Relaxed structures from a DFT study of the aqueous cleavage of the Si-C bond of Si(CH2SiH3)F2-CH2SiH3 (a cluster model of SiC or SiCO) by acid hydrolysis with H3O⁺; 3 further explicit waters

They can include metastable forms and fragments. Learned potentials proposed many of the starting structures.

The reactants' complex (2 C, 2 F, 19 H, 4 O and 3 Si atoms, charge +1, singlet), relaxed in B3LYP-D4 in a continuum of water:
30
pbc="F F F"
F -1.704 1.214 0.752
Si -0.294 0.601 1.293
F 0.757 1.791 0.922
C -0.375 0.431 3.115
Si -1.586 -0.817 3.839
C 0.123 -0.882 0.302
Si 1.855 -1.598 0.477
O -2.233 1.132 -2.077
O 0.779 -1.621 -3.159
O 1.897 2.09 -1.683
O 0.121 0.873 -3.081
H 0.637 0.154 3.462
H -0.603 1.423 3.546
H -1.272 -2.183 3.348
H -1.49 -0.805 5.319
H -2.977 -0.48 3.445
H -0.041 -0.645 -0.763
H -0.601 -1.673 0.572
H 2.859 -0.65 -0.067
H 1.95 -2.878 -0.265
H 2.17 -1.851 1.906
H -2.688 1.921 -2.413
H -2.202 1.245 -1.11
H -0.806 0.987 -2.661
H 0.174 -2.184 -2.649
H 0.753 -1.978 -4.062
H 1.999 3.018 -1.95
H 1.623 2.119 -0.748
H 0.358 -0.119 -3.102
H 0.815 1.367 -2.509

The products' complex (2 C, 2 F, 19 H, 4 O and 3 Si atoms, charge +1, singlet), relaxed in B3LYP-D4 in a continuum of water:
30
pbc="F F F"
F 2.216 2.555 0.841
Si 0.828 1.734 0.856
F -0.129 2.645 -0.065
C 0.194 1.569 2.556
Si 1.105 0.379 3.696
C -1.756 0.215 -2.154
Si -2.823 0.434 -0.636
O 1.696 -0.234 -2.402
O 0.746 -2.623 -1.964
O 0.01 -2.207 0.35
O 1.054 0.299 0.147
H 0.199 2.571 3.021
H -0.86 1.244 2.497
H 2.547 0.727 3.765
H 0.976 -1.013 3.197
H 0.529 0.456 5.061
H -2.366 0.302 -3.067
H -1.279 -0.777 -2.15
H -3.456 1.781 -0.615
H -3.915 -0.578 -0.61
H -2.041 0.28 0.616
H 2.627 -0.164 -2.672
H 1.339 0.192 -0.8
H 1.192 0.297 -3.042
H 1.128 -1.723 -2.236
H -0.025 -2.797 -2.534
H 0.346 -1.286 0.474
H 0.482 -2.755 0.999
H 0.401 -2.503 -0.94
H -0.965 0.98 -2.19

An intermediate (2 C, 2 F, 19 H, 4 O and 3 Si atoms, charge +1, singlet), relaxed in B3LYP-D4 in a continuum of water:
30
pbc="F F F"
F 2.233 -1.234 0.648
Si 0.792 -1.261 1.349
F 0.957 -2.239 2.605
C -0.528 -1.79 0.223
Si -2.33 -1.678 0.778
C 0.587 0.472 2.134
Si 0.318 2.436 2.443
O -0.089 -0.893 -3.296
O 0.45 1.528 -0.496
O -1.776 0.784 -1.923
O 2.233 0.117 -2.102
H -0.314 -2.842 -0.042
H -0.421 -1.198 -0.701
H -2.562 -2.596 1.921
H -3.206 -2.065 -0.351
H -2.644 -0.293 1.206
H 1.539 0.473 2.694
H 0.518 0.885 1.05
H 1.49 3.102 1.857
H 0.273 2.529 3.913
H -0.964 2.771 1.804
H -1.255 0.181 -2.509
H -0.309 0.234 2.735
H -0.034 -0.803 -4.259
H 1.143 1.128 -1.068
H -0.401 1.322 -0.957
H -2.105 1.483 -2.508
H 0.78 -0.579 -2.957
H 2.713 -0.508 -1.535
H 2.912 0.538 -2.654
